Relaxed structures: V2SSe2

Hydrostatic pressure was applied to V2SSe2. The atoms and the lattice relaxed at each pressure.

V2SSe2 (P-3m1), at 0.5 GPa, spin-polarized, relaxed in PBE+D3(BJ) (VASP):
{"group": "P-3m1", "cell": {"a": 3.619, "c": 9.684}, "sites": [["S", "1b", 0, 0, 0.5], ["Se", "2d", "1/3", "2/3", 0.8511], ["V", "2c", 0, 0, 0.2766]]}
